Relaxed structures: Cmcm TlI(001) on P21/c Ag2SiS3(001)

3 cells of TlI(001) on 2 of Ag2SiS3(001), with [310] along [110]; the film is strained by +2.5% and −4.0% in the plane and +2.0% along its normal. The learned potential PET-MAD placed the film on the substrate, for up to three pairs of terminations. DFT then relaxed up to 6 Å on each side of the interface, with the rest of the substrate held and the rest of the film rigid, and the same atoms of each slab alone.

The interface (32 Ag, 21 I, 48 S, 16 Si and 21 Tl atoms), relaxed in r2SCAN+rVV10:
138
Lattice="6.5875 6.6115 0 -6.5875 6.6115 0 0 0 53.76" pbc="T T F"
Ag -5.535 6.537 6.801
Ag 1.052 6.537 6.801
S -0.57 1.668 6.877
S -0.57 8.28 6.877
S -4.018 4.672 7.021
S 2.569 4.672 7.021
Ag 0.326 3.821 7.808
Ag 0.326 10.433 7.808
S -3.502 7.777 8.583
S 3.085 7.777 8.583
Si -1.341 7.645 8.717
Si 5.247 7.645 8.717
Si -3.387 5.605 8.788
Si 3.2 5.605 8.788
S -1.24 5.491 9.03
S 5.347 5.491 9.03
Ag 1.731 2.574 10.173
Ag 1.731 9.185 10.173
S -0.695 2.005 10.467
S -0.695 8.616 10.467
S -4.335 4.991 10.561
S 2.252 4.991 10.561
Ag -2.392 3.529 11.66
Ag -5.782 6.835 11.691
Ag 0.806 6.835 11.691
Ag -2.392 10.14 11.66
S -0.908 5.317 12.839
S -3.848 8.288 12.787
S 2.739 8.288 12.787
S -0.908 11.929 12.839
Ag -3.317 5.88 13.319
Ag 3.27 5.88 13.319
S -0.403 2.176 14.279
S -0.403 8.787 14.279
Si 1.756 2.28 14.539
Si 1.756 8.891 14.539
Si -0.293 4.332 14.576
Si -0.293 10.943 14.576
S 1.866 4.436 14.835
S 1.866 11.047 14.835
Ag -1.807 7.343 15.796
Ag 4.781 7.343 15.796
S -1.276 4.935 16.328
S -4.216 7.906 16.276
S 2.371 7.906 16.276
S -1.276 11.547 16.328
Ag -5.93 6.388 17.424
Ag 0.658 6.388 17.424
Ag -2.732 3.083 17.455
Ag -2.732 9.694 17.455
S -0.799 1.629 18.551
S -4.446 4.6 18.603
S 2.142 4.6 18.603
S -0.798 8.241 18.551
Ag -0.268 4.037 19.083
Ag -0.268 10.649 19.083
S -3.94 7.742 20.043
S 2.647 7.742 20.043
Si -3.831 5.585 20.34
Si 2.757 5.585 20.34
Si -1.782 7.638 20.303
Si 4.806 7.638 20.303
S -1.672 5.482 20.6
S 4.916 5.482 20.6
Ag 1.243 2.574 21.56
Ag 1.243 9.186 21.56
S -1.167 2.011 22.04
S -1.167 8.623 22.04
S -4.814 4.982 22.092
S 1.774 4.982 22.092
Ag -2.88 3.529 23.188
Ag -6.27 6.835 23.219
Ag 0.318 6.835 23.219
Ag -2.88 10.14 23.188
S -4.343 8.289 24.299
S 2.261 8.274 24.288
S -1.381 5.316 24.413
S 5.206 5.326 24.372
Ag -3.802 5.875 24.787
Ag 2.777 5.853 24.78
S -0.892 8.815 25.803
S -0.887 2.192 25.861
Si 1.27 8.873 26.045
Si 1.279 2.276 26.07
Si -0.739 10.97 26.12
Si -0.757 4.348 26.171
S 1.432 11.034 26.331
S 1.418 4.437 26.352
Ag -2.366 7.23 27.18
Ag 4.155 7.211 27.169
S -4.716 7.881 27.806
S 1.819 7.878 27.788
S -1.582 11.595 27.922
S -1.595 4.974 27.985
Ag -3.264 9.813 28.411
Ag 3.396 9.778 28.466
Tl 0.066 6.437 30.689
Tl 0.222 10.917 30.738
Tl 0.307 2.07 30.765
I -3.426 6.47 30.926
I 3.079 4.294 31.027
I 3.388 8.68 31.093
I 6.323 6.476 33.41
I -0.245 8.693 33.41
I -0.258 4.304 33.458
Tl -3.648 4.317 33.561
Tl 2.894 6.486 33.631
Tl -3.646 8.624 33.565
Tl 0.2 2.111 36.198
I 3.394 4.271 36.194
I -3.194 6.474 36.194
Tl 0.2 6.519 36.198
I 3.394 8.678 36.194
Tl 0.2 10.926 36.198
Tl -3.604 4.262 38.853
I -0.214 4.293 38.858
Tl 2.984 6.466 38.853
I 6.373 6.497 38.858
Tl -3.604 8.67 38.853
I -0.214 8.701 38.858
Tl 0.2 2.111 41.518
I 3.394 4.271 41.514
I -3.194 6.474 41.514
Tl 0.2 6.519 41.518
I 3.394 8.678 41.514
Tl 0.2 10.926 41.518
Tl -3.624 4.281 44.275
I -0.244 4.291 44.271
Tl 2.963 6.485 44.275
I 6.343 6.495 44.271
Tl -3.624 8.689 44.275
I -0.244 8.698 44.271
Tl 0.091 2.089 46.847
Tl 0.091 6.497 46.847
Tl 0.091 10.904 46.847
I 3.117 4.277 46.901
I -3.471 6.481 46.901
I 3.116 8.685 46.901

The strained slab of Cmcm TlI(001) alone (21 I and 21 Tl atoms), relaxed in r2SCAN+rVV10:
42
Lattice="6.5875 6.6115 0 -6.5875 6.6115 0 0 0 30.24" pbc="T T F"
I 3.074 4.282 7.12
I -3.517 6.487 7.12
I 3.07 8.692 7.121
Tl 0.177 2.09 7.181
Tl 0.175 6.494 7.183
Tl 0.177 10.903 7.184
Tl -3.631 4.278 9.73
I -0.273 4.295 9.728
Tl 2.957 6.481 9.729
I 6.315 6.499 9.727
Tl -3.631 8.685 9.73
I -0.273 8.702 9.727
Tl 0.186 2.114 12.476
I 3.38 4.274 12.472
I -3.208 6.477 12.472
Tl 0.186 6.522 12.476
I 3.38 8.681 12.472
Tl 0.186 10.929 12.476
Tl -3.618 4.265 15.131
I -0.228 4.296 15.136
Tl 2.969 6.469 15.131
I 6.359 6.5 15.136
Tl -3.618 8.673 15.131
I -0.228 8.704 15.136
Tl 0.186 2.114 17.796
I 3.38 4.274 17.792
I -3.208 6.477 17.792
Tl 0.186 6.522 17.796
I 3.38 8.681 17.792
Tl 0.186 10.929 17.796
I -0.258 4.293 20.55
I 6.329 6.497 20.55
I -0.258 8.701 20.55
Tl -3.638 4.284 20.553
Tl 2.949 6.488 20.553
Tl -3.638 8.692 20.553
Tl 0.077 2.092 23.125
Tl 0.077 6.499 23.125
Tl 0.077 10.907 23.125
I 3.102 4.28 23.179
I -3.485 6.484 23.179
I 3.102 8.688 23.179

The interface (32 Ag, 21 I, 48 S, 16 Si and 21 Tl atoms), relaxed in r2SCAN+rVV10:
138
Lattice="6.5875 6.6115 0 -6.5875 6.6115 0 0 0 53.76" pbc="T T F"
Ag -2.285 3.221 6.836
Ag -2.285 9.833 6.836
S -0.425 1.69 6.996
S -4.018 4.848 6.97
S 2.569 4.848 6.97
S -0.425 8.301 6.996
Ag 0.416 3.919 7.837
Ag 0.416 10.531 7.837
S -3.489 7.799 8.627
S 3.099 7.799 8.627
Si -3.353 5.642 8.789
Si 3.235 5.642 8.789
Si -1.311 7.685 8.794
Si 5.276 7.685 8.794
S -1.199 5.536 9.063
S 5.388 5.536 9.063
Ag 1.721 2.577 10.211
Ag 1.721 9.189 10.211
S -4.321 4.996 10.545
S 2.267 4.996 10.545
S -0.692 2.011 10.565
S -0.692 8.623 10.565
Ag -2.392 3.529 11.703
Ag -5.782 6.835 11.734
Ag 0.806 6.835 11.734
Ag -2.392 10.14 11.703
S -3.848 8.288 12.83
S 2.739 8.288 12.83
S -0.908 5.317 12.882
S -0.908 11.929 12.882
Ag -3.317 5.88 13.362
Ag 3.27 5.88 13.362
S -0.403 2.176 14.322
S -0.403 8.787 14.322
Si 1.756 2.28 14.582
Si -0.293 4.332 14.619
Si 1.756 8.891 14.582
Si -0.293 10.943 14.619
S 1.866 4.436 14.879
S 1.866 11.047 14.879
Ag -1.807 7.343 15.839
Ag 4.781 7.343 15.839
S -4.216 7.906 16.319
S 2.371 7.906 16.319
S -1.276 4.935 16.371
S -1.276 11.547 16.371
Ag -2.732 3.083 17.498
Ag -5.93 6.388 17.467
Ag 0.658 6.388 17.467
Ag -2.732 9.694 17.498
S -0.799 1.629 18.595
S -4.446 4.6 18.646
S 2.142 4.6 18.646
S -0.798 8.241 18.595
Ag -0.268 4.037 19.126
Ag -0.268 10.649 19.126
S -3.94 7.742 20.087
S 2.647 7.742 20.087
Si -1.782 7.638 20.346
Si 4.806 7.638 20.346
Si -3.831 5.585 20.384
Si 2.757 5.585 20.384
S -1.672 5.482 20.643
S 4.916 5.482 20.643
Ag 1.243 2.574 21.603
Ag 1.243 9.186 21.603
S -1.167 2.011 22.083
S -4.814 4.982 22.135
S 1.774 4.982 22.135
S -1.167 8.623 22.083
Ag -2.88 3.529 23.231
Ag -2.88 10.14 23.231
Ag -6.27 6.835 23.262
Ag 0.318 6.835 23.262
S 5.162 5.339 24.337
S -1.384 5.311 24.367
S -4.333 8.291 24.396
S 2.228 8.323 24.472
Ag -3.829 5.841 24.796
Ag 2.732 5.882 24.886
S -0.894 2.17 25.835
S -0.902 8.875 25.902
Si -0.791 4.325 26.118
Si -0.858 11.049 26.141
Si 1.257 2.239 26.169
Si 1.246 9.014 26.208
S 1.369 4.409 26.439
S 1.311 11.176 26.433
Ag -2.429 7.254 27.072
Ag 4.113 7.369 27.195
S -1.775 4.945 27.847
S 4.638 5.014 27.816
S -4.734 7.81 27.879
S 1.904 8.197 28.032
Ag 0.129 6.521 28.316
Ag 6.408 6.553 28.889
Tl -3.525 4.244 30.536
I -0.601 2.17 30.733
Tl -3.477 8.92 30.665
Tl 3.063 6.584 30.887
I -0.304 11.025 31.017
I -0.46 6.655 31.107
I 2.632 4.399 33.44
I -3.893 6.636 33.373
I 2.671 8.795 33.427
Tl -0.802 4.355 33.525
Tl 5.931 6.655 33.5
Tl -0.772 8.877 33.591
I -0.277 2.226 36.16
Tl -3.47 4.386 36.164
I -0.277 6.634 36.16
Tl 3.117 6.589 36.164
Tl -3.47 8.793 36.164
I -0.277 11.041 36.16
Tl -0.687 4.438 38.819
I 2.703 4.407 38.824
I -3.885 6.611 38.824
Tl 5.901 6.642 38.819
Tl -0.687 8.846 38.819
I 2.703 8.815 38.824
I -0.277 2.226 41.48
Tl -3.47 4.386 41.484
I -0.277 6.634 41.48
Tl 3.117 6.589 41.484
Tl -3.47 8.793 41.484
I -0.277 11.041 41.48
Tl -0.707 4.419 44.241
I 2.673 4.41 44.237
I -3.915 6.614 44.237
Tl 5.88 6.623 44.241
Tl -0.707 8.827 44.241
I 2.673 8.818 44.237
Tl -3.579 4.408 46.813
Tl 3.008 6.612 46.813
Tl -3.579 8.815 46.813
I -0.554 2.219 46.867
I -0.554 6.627 46.867
I -0.554 11.035 46.867
